Relaxed point defects in ScVO4 (I41/amd)

Each is one defect in a periodic cell, named by the atoms that it adds and removes. Nearby atoms may have rearranged, and its site needn't be the most stable one. Unless it was free, the lattice is the bulk crystal's, which may come from another functional.

One V vacancy (O64Sc16V15, net moment 1 μB), relaxed in r2SCAN:
95
Lattice="6.7802 -6.7802 6.117 13.5605 0 12.234 -13.5605 13.5605 0" pbc="T T T"
O -4.743 5.032 0.352
O -11.495 11.859 0.371
O -6.804 7.209 1.244
O 0.159 0.407 1.36
Sc -3.429 5.083 2.301
Sc -10.205 11.843 2.295
V -6.798 8.513 2.372
O -0.217 0.798 2.621
O 0.689 1.502 3.266
O -5.433 8.49 3.335
O -8.146 8.484 3.37
O 3.36 -3.024 4.242
O 3.34 -0.401 4.274
O -3.456 3.762 4.282
O -3.419 6.383 4.257
O -6.801 10.581 4.807
O -0.038 3.663 4.872
V 3.334 -1.723 5.355
V -3.433 5.08 5.358
Sc 0.003 1.656 5.556
O 2.083 1.68 5.62
Sc -6.803 8.663 5.724
O 4.677 1.674 5.797
O -4.669 8.474 5.753
O -2.087 8.47 5.854
O 4.635 -1.716 6.429
O -2.107 5.081 6.413
V 3.339 1.679 6.831
Sc 6.745 -1.877 6.892
Sc -0.029 5.095 6.876
V -3.427 8.465 6.899
O 6.718 -3.738 7.225
O 6.767 0.377 7.326
O -0.023 3.004 7.325
O -0.039 7.197 7.313
O 3.342 0.377 7.916
O 3.359 2.991 7.903
O -3.466 7.166 8.012
O -3.475 9.75 8.029
V 6.769 1.653 8.419
Sc 3.37 5.062 8.414
V -0.061 8.497 8.408
Sc -3.414 11.855 8.411
O -1.342 5.125 8.806
O 1.287 5.136 8.81
O 5.422 -1.712 8.876
O 8.071 -1.723 8.869
O 5.456 1.632 9.519
O 8.083 1.637 9.516
O -1.373 8.49 9.493
O 1.231 8.494 9.537
Sc 10.192 -5.111 9.9
V 6.749 -1.783 9.932
V -0.029 5.141 9.903
Sc 3.369 1.683 9.951
O 3.377 3.772 10.344
O 10.158 -3.027 10.398
O 10.125 -0.403 10.356
O 3.375 6.387 10.407
O 6.743 3.709 11.017
O -0.037 6.448 10.98
O 6.759 -0.479 11.055
O -0.033 10.578 11.055
Sc 6.754 1.617 11.443
V 10.149 -1.702 11.465
V 3.38 5.059 11.475
Sc -0.023 8.473 11.52
O 11.406 1.655 11.907
O 2.078 8.463 11.916
O 8.813 1.681 11.987
O 8.835 -1.698 12.539
O 2.075 5.057 12.543
O 11.443 -1.674 12.579
O 4.672 5.023 12.595
V 3.443 8.46 12.927
Sc 13.53 -1.739 13.044
V 10.148 1.683 13.034
Sc 6.743 5.125 13.075
O 13.545 -3.81 13.441
O 6.74 3.042 13.496
O 3.428 7.155 14.006
O 3.423 9.761 14.012
O 10.196 0.399 14.17
O 10.184 2.971 14.162
O 12.237 -1.732 14.979
O 14.841 -1.734 15.03
O 8.051 5.147 15.028
O 5.445 5.155 15.034
Sc 9.984 1.683 16.048
Sc 16.946 -5.105 16.064
V 13.524 -1.73 16.109
V 6.751 5.158 16.145
O 13.505 -0.445 17.251
O 6.767 6.406 17.306
O 11.454 1.68 17.795
